Relaxed crystal structures

GdAs23Te12Se24 (Cm), relaxed in r2SCAN+rVV10:
{"group": "Im", "cell": {"a": 14.316, "b": 11.57, "c": 19.18, "beta": 95.13}, "sites": [["Gd", "2a", 0.2949, 0, 0.4261], ["As", "4b", 0.2928, 0.3382, 0.4342], ["As", "2a", 0.2961, 0, 0.9316], ["As", "4b", 0.2958, 0.3338, 0.9311], ["As", "2a", 0.7022, 0, 0.0722], ["As", "4b", 0.7033, 0.3345, 0.0692], ["As", "2a", 0.7038, 0, 0.5654], ["As", "4b", 0.705, 0.3336, 0.5666], ["As", "2a", 0.1204, 0, 0.2153], ["As", "4b", 0.1142, 0.3357, 0.2116], ["As", "2a", 0.1197, 0, 0.7179], ["As", "4b", 0.1189, 0.334, 0.7189], ["As", "2a", 0.8837, 0, 0.2837], ["As", "4b", 0.8832, 0.333, 0.284], ["As", "2a", 0.878, 0, 0.7851], ["As", "4b", 0.8798, 0.3285, 0.7805], ["Te", "2a", 0.4782, 0, 0.3515], ["Te", "4b", 0.4716, 0.3338, 0.3609], ["Te", "2a", 0.4744, 0, 0.8605], ["Te", "4b", 0.4754, 0.3334, 0.8607], ["Te", "2a", 0.5273, 0, 0.1403], ["Te", "4b", 0.526, 0.3326, 0.1437], ["Te", "2a", 0.5224, 0, 0.6334], ["Te", "4b", 0.5262, 0.3362, 0.6381], ["Se", "2a", 0.1263, 0, 0.4908], ["Se", "4b", 0.135, 0.3334, 0.485], ["Se", "2a", 0.1378, 0, 0.9815], ["Se", "4b", 0.1374, 0.3329, 0.9801], ["Se", "2a", 0.8606, 0, 0.0158], ["Se", "4b", 0.8623, 0.3223, 0.0211], ["Se", "2a", 0.8621, 0, 0.5173], ["Se", "4b", 0.8628, 0.3338, 0.5167], ["Se", "2a", 0.2676, 0, 0.1621], ["Se", "4b", 0.2641, 0.3351, 0.1621], ["Se", "2a", 0.2673, 0, 0.6651], ["Se", "4b", 0.2655, 0.3352, 0.6669], ["Se", "2a", 0.736, 0, 0.336], ["Se", "4b", 0.7347, 0.3326, 0.335], ["Se", "2a", 0.7302, 0, 0.8361], ["Se", "4b", 0.7301, 0.326, 0.8282]]}

GdAs23Te12Se24 (Cm), relaxed in r2SCAN+D3:
{"group": "Im", "cell": {"a": 14.242, "b": 11.538, "c": 19.055, "beta": 94.68}, "sites": [["Gd", "2a", 0.111, 0, 0.2539], ["As", "2a", 0.2982, 0, 0.4356], ["As", "4b", 0.295, 0.3399, 0.4346], ["As", "2a", 0.2985, 0, 0.9371], ["As", "4b", 0.2914, 0.3299, 0.935], ["As", "2a", 0.7006, 0, 0.0717], ["As", "4b", 0.7039, 0.334, 0.0692], ["As", "2a", 0.7032, 0, 0.5676], ["As", "4b", 0.7021, 0.3423, 0.5773], ["As", "4b", 0.1115, 0.3355, 0.2139], ["As", "2a", 0.1193, 0, 0.7189], ["As", "4b", 0.1225, 0.3322, 0.7198], ["As", "2a", 0.8731, 0, 0.2809], ["As", "4b", 0.884, 0.3347, 0.2822], ["As", "2a", 0.8796, 0, 0.7833], ["As", "4b", 0.8831, 0.3337, 0.7815], ["Te", "2a", 0.4742, 0, 0.3594], ["Te", "4b", 0.4729, 0.3328, 0.3592], ["Te", "2a", 0.4747, 0, 0.8606], ["Te", "4b", 0.4763, 0.3382, 0.8561], ["Te", "2a", 0.5305, 0, 0.1419], ["Te", "4b", 0.5276, 0.3328, 0.1423], ["Te", "2a", 0.5237, 0, 0.6362], ["Te", "4b", 0.525, 0.3325, 0.6391], ["Se", "2a", 0.1365, 0, 0.4843], ["Se", "4b", 0.1357, 0.3347, 0.4849], ["Se", "2a", 0.1369, 0, 0.9877], ["Se", "4b", 0.1375, 0.3322, 0.983], ["Se", "2a", 0.865, 0, 0.016], ["Se", "4b", 0.8629, 0.3358, 0.017], ["Se", "2a", 0.8622, 0, 0.5185], ["Se", "4b", 0.8641, 0.3344, 0.5168], ["Se", "2a", 0.2666, 0, 0.1661], ["Se", "4b", 0.2641, 0.3346, 0.1661], ["Se", "2a", 0.2671, 0, 0.6649], ["Se", "4b", 0.2694, 0.3328, 0.6643], ["Se", "2a", 0.7288, 0, 0.3348], ["Se", "4b", 0.7356, 0.3313, 0.3334], ["Se", "2a", 0.7325, 0, 0.8384], ["Se", "4b", 0.7331, 0.3324, 0.8327]]}

CmAs23Te12Se24 (Cm), relaxed in r2SCAN+rVV10:
{"group": "Im", "cell": {"a": 14.313, "b": 11.575, "c": 19.211, "beta": 95.17}, "sites": [["Cm", "2a", 0.2949, 0, 0.426], ["As", "4b", 0.2928, 0.3386, 0.4345], ["As", "2a", 0.2962, 0, 0.9316], ["As", "4b", 0.2958, 0.3338, 0.9312], ["As", "2a", 0.7017, 0, 0.0723], ["As", "4b", 0.7032, 0.3342, 0.0696], ["As", "2a", 0.7036, 0, 0.5653], ["As", "4b", 0.7049, 0.3336, 0.5664], ["As", "2a", 0.1208, 0, 0.2151], ["As", "4b", 0.114, 0.3358, 0.2112], ["As", "2a", 0.1198, 0, 0.7181], ["As", "4b", 0.1189, 0.3341, 0.7191], ["As", "2a", 0.884, 0, 0.284], ["As", "4b", 0.8834, 0.3329, 0.2841], ["As", "2a", 0.8778, 0, 0.7854], ["As", "4b", 0.8799, 0.3281, 0.7802], ["Te", "2a", 0.4788, 0, 0.3504], ["Te", "4b", 0.4715, 0.3338, 0.3609], ["Te", "2a", 0.4745, 0, 0.8605], ["Te", "4b", 0.4756, 0.3334, 0.8608], ["Te", "2a", 0.5276, 0, 0.1402], ["Te", "4b", 0.5259, 0.3326, 0.1441], ["Te", "2a", 0.5221, 0, 0.633], ["Te", "4b", 0.5262, 0.3364, 0.6381], ["Se", "2a", 0.1254, 0, 0.4916], ["Se", "4b", 0.1349, 0.3336, 0.4853], ["Se", "2a", 0.1378, 0, 0.9814], ["Se", "4b", 0.1374, 0.3326, 0.9798], ["Se", "2a", 0.8607, 0, 0.0156], ["Se", "4b", 0.8625, 0.3211, 0.022], ["Se", "2a", 0.862, 0, 0.5174], ["Se", "4b", 0.8628, 0.3338, 0.5166], ["Se", "2a", 0.2678, 0, 0.1617], ["Se", "4b", 0.2639, 0.3355, 0.1617], ["Se", "2a", 0.2673, 0, 0.6652], ["Se", "4b", 0.2654, 0.3352, 0.6671], ["Se", "2a", 0.7363, 0, 0.336], ["Se", "4b", 0.7349, 0.3325, 0.3351], ["Se", "2a", 0.7301, 0, 0.8364], ["Se", "4b", 0.7298, 0.325, 0.8271]]}

GdAs31Te16Se32 (Cm), relaxed in r2SCAN+rVV10:
{"group": "Am", "cell": {"a": 14.296, "b": 15.397, "c": 19.06, "beta": 94.69}, "sites": [["Gd", "2a", 0.1141, 0, 0.2562], ["As", "4b", 0.1126, 0.2523, 0.2164], ["As", "2a", 0.1135, 0.5, 0.2155], ["As", "2a", 0.8717, 0, 0.2801], ["As", "4b", 0.8863, 0.2511, 0.2817], ["As", "2a", 0.8846, 0.5, 0.2843], ["As", "2a", 0.3, 0, 0.438], ["As", "4b", 0.2944, 0.2597, 0.4375], ["As", "2a", 0.2951, 0.5, 0.4367], ["As", "2a", 0.7056, 0, 0.068], ["As", "4b", 0.7029, 0.2482, 0.0664], ["As", "2a", 0.7059, 0.5, 0.0711], ["As", "4b", 0.7905, 0.1267, 0.4321], ["As", "4b", 0.797, 0.3758, 0.4307], ["As", "4b", 0.1999, 0.1185, 0.0792], ["As", "4b", 0.2042, 0.3729, 0.069], ["As", "4b", 0.6205, 0.1253, 0.2165], ["As", "4b", 0.6171, 0.3753, 0.2163], ["As", "4b", 0.3838, 0.1246, 0.2821], ["As", "4b", 0.3781, 0.3756, 0.2841], ["Te", "2a", 0.4756, 0, 0.3589], ["Te", "4b", 0.4734, 0.2502, 0.358], ["Te", "2a", 0.4718, 0.5, 0.3602], ["Te", "2a", 0.5297, 0, 0.1397], ["Te", "4b", 0.527, 0.2498, 0.1391], ["Te", "2a", 0.524, 0.5, 0.1407], ["Te", "4b", 0.9749, 0.1207, 0.3569], ["Te", "4b", 0.9753, 0.3748, 0.3619], ["Te", "4b", 0.0251, 0.1266, 0.1413], ["Te", "4b", 0.0246, 0.3763, 0.1378], ["Se", "2a", 0.1394, 0, 0.4838], ["Se", "4b", 0.1372, 0.2496, 0.4848], ["Se", "2a", 0.1353, 0.5, 0.4889], ["Se", "2a", 0.8652, 0, 0.0151], ["Se", "4b", 0.8618, 0.2516, 0.0144], ["Se", "2a", 0.8602, 0.5, 0.0168], ["Se", "2a", 0.2662, 0, 0.1663], ["Se", "4b", 0.2639, 0.2503, 0.1675], ["Se", "2a", 0.2642, 0.5, 0.1683], ["Se", "2a", 0.7263, 0, 0.333], ["Se", "4b", 0.737, 0.2506, 0.3318], ["Se", "2a", 0.7349, 0.5, 0.3348], ["Se", "4b", 0.6359, 0.1278, 0.4813], ["Se", "4b", 0.6372, 0.3759, 0.4826], ["Se", "4b", 0.3638, 0.1249, 0.0194], ["Se", "4b", 0.3638, 0.3758, 0.0202], ["Se", "4b", 0.7689, 0.126, 0.1632], ["Se", "4b", 0.7657, 0.3773, 0.1629], ["Se", "4b", 0.2348, 0.1248, 0.3343], ["Se", "4b", 0.2317, 0.3752, 0.3399]]}

GdCrAs30Te16Se32 (Cm), relaxed in r2SCAN+rVV10:
{"group": "Am", "cell": {"a": 14.277, "b": 15.389, "c": 18.997, "beta": 94.81}, "sites": [["Gd", "2a", 0.1121, 0, 0.2559], ["As", "4b", 0.1127, 0.2523, 0.2169], ["As", "2a", 0.1181, 0.5, 0.2171], ["As", "2a", 0.8695, 0, 0.2795], ["As", "4b", 0.8867, 0.2515, 0.2818], ["As", "2a", 0.8852, 0.5, 0.2846], ["Cr", "2a", 0.2995, 0, 0.4282], ["As", "4b", 0.2976, 0.2574, 0.4391], ["As", "2a", 0.2935, 0.5, 0.4347], ["As", "2a", 0.7052, 0, 0.0679], ["As", "4b", 0.7023, 0.2487, 0.0662], ["As", "2a", 0.7055, 0.5, 0.0713], ["As", "4b", 0.7905, 0.1262, 0.4325], ["As", "4b", 0.7966, 0.3752, 0.4307], ["As", "4b", 0.2008, 0.1193, 0.0791], ["As", "4b", 0.2058, 0.3767, 0.0664], ["As", "4b", 0.6195, 0.1262, 0.2165], ["As", "4b", 0.6159, 0.3755, 0.2161], ["As", "4b", 0.3828, 0.1265, 0.2789], ["As", "4b", 0.3773, 0.3759, 0.283], ["Te", "2a", 0.4656, 0, 0.3617], ["Te", "4b", 0.4737, 0.2496, 0.3567], ["Te", "2a", 0.4719, 0.5, 0.3595], ["Te", "2a", 0.5274, 0, 0.1413], ["Te", "4b", 0.5258, 0.2502, 0.1381], ["Te", "2a", 0.5232, 0.5, 0.1393], ["Te", "4b", 0.9742, 0.12, 0.3569], ["Te", "4b", 0.9759, 0.3747, 0.3628], ["Te", "4b", 0.0245, 0.1269, 0.141], ["Te", "4b", 0.0264, 0.3773, 0.1391], ["Se", "2a", 0.1442, 0, 0.4832], ["Se", "4b", 0.1385, 0.2467, 0.4843], ["Se", "2a", 0.1354, 0.5, 0.4878], ["Se", "2a", 0.8638, 0, 0.0167], ["Se", "4b", 0.8618, 0.2523, 0.0151], ["Se", "2a", 0.8605, 0.5, 0.0173], ["Se", "2a", 0.2649, 0, 0.1661], ["Se", "4b", 0.2651, 0.2474, 0.1701], ["Se", "2a", 0.2683, 0.5, 0.1682], ["Se", "2a", 0.7249, 0, 0.3336], ["Se", "4b", 0.7372, 0.2511, 0.3319], ["Se", "2a", 0.7352, 0.5, 0.335], ["Se", "4b", 0.6353, 0.1274, 0.4813], ["Se", "4b", 0.6366, 0.3752, 0.4819], ["Se", "4b", 0.3643, 0.1258, 0.0202], ["Se", "4b", 0.3619, 0.3806, 0.0137], ["Se", "4b", 0.7681, 0.126, 0.1635], ["Se", "4b", 0.7652, 0.3772, 0.1635], ["Se", "4b", 0.239, 0.1186, 0.3388], ["Se", "4b", 0.2314, 0.3758, 0.3391]]}

GdVAs30Te16Se32 (Cm), relaxed in r2SCAN+rVV10:
{"group": "Am", "cell": {"a": 14.274, "b": 15.398, "c": 19.003, "beta": 94.96}, "sites": [["Gd", "2a", 0.1135, 0, 0.2577], ["As", "4b", 0.1131, 0.2527, 0.2175], ["As", "2a", 0.1162, 0.5, 0.216], ["As", "2a", 0.8707, 0, 0.2801], ["As", "4b", 0.8871, 0.2514, 0.2822], ["As", "2a", 0.8848, 0.5, 0.2846], ["V", "2a", 0.3011, 0, 0.4299], ["As", "4b", 0.2951, 0.2596, 0.4383], ["As", "2a", 0.294, 0.5, 0.4369], ["As", "2a", 0.7053, 0, 0.068], ["As", "4b", 0.7022, 0.2485, 0.0661], ["As", "2a", 0.7055, 0.5, 0.0711], ["As", "4b", 0.7903, 0.1264, 0.4324], ["As", "4b", 0.7966, 0.3755, 0.4308], ["As", "4b", 0.2001, 0.1191, 0.0806], ["As", "4b", 0.2052, 0.3769, 0.0661], ["As", "4b", 0.6199, 0.1261, 0.2164], ["As", "4b", 0.6151, 0.3757, 0.2155], ["As", "4b", 0.3851, 0.1265, 0.2794], ["As", "4b", 0.3776, 0.3758, 0.2834], ["Te", "2a", 0.4696, 0, 0.361], ["Te", "4b", 0.4743, 0.2503, 0.3573], ["Te", "2a", 0.4719, 0.5, 0.3599], ["Te", "2a", 0.5281, 0, 0.1407], ["Te", "4b", 0.5257, 0.2499, 0.1379], ["Te", "2a", 0.5221, 0.5, 0.1386], ["Te", "4b", 0.9749, 0.1203, 0.3577], ["Te", "4b", 0.9758, 0.375, 0.363], ["Te", "4b", 0.0251, 0.1265, 0.142], ["Te", "4b", 0.0252, 0.3764, 0.1391], ["Se", "2a", 0.1419, 0, 0.4842], ["Se", "4b", 0.1376, 0.2477, 0.4842], ["Se", "2a", 0.1351, 0.5, 0.4888], ["Se", "2a", 0.8643, 0, 0.0166], ["Se", "4b", 0.8617, 0.252, 0.0152], ["Se", "2a", 0.8602, 0.5, 0.0176], ["Se", "2a", 0.2653, 0, 0.1671], ["Se", "4b", 0.265, 0.2475, 0.1704], ["Se", "2a", 0.267, 0.5, 0.1682], ["Se", "2a", 0.7256, 0, 0.3333], ["Se", "4b", 0.7374, 0.251, 0.3317], ["Se", "2a", 0.7349, 0.5, 0.3349], ["Se", "4b", 0.6351, 0.1278, 0.4808], ["Se", "4b", 0.6366, 0.3755, 0.4819], ["Se", "4b", 0.3639, 0.1251, 0.0202], ["Se", "4b", 0.3612, 0.3794, 0.014], ["Se", "4b", 0.7684, 0.1261, 0.1635], ["Se", "4b", 0.7647, 0.3775, 0.1634], ["Se", "4b", 0.2409, 0.1191, 0.3388], ["Se", "4b", 0.2315, 0.3753, 0.3396]]}
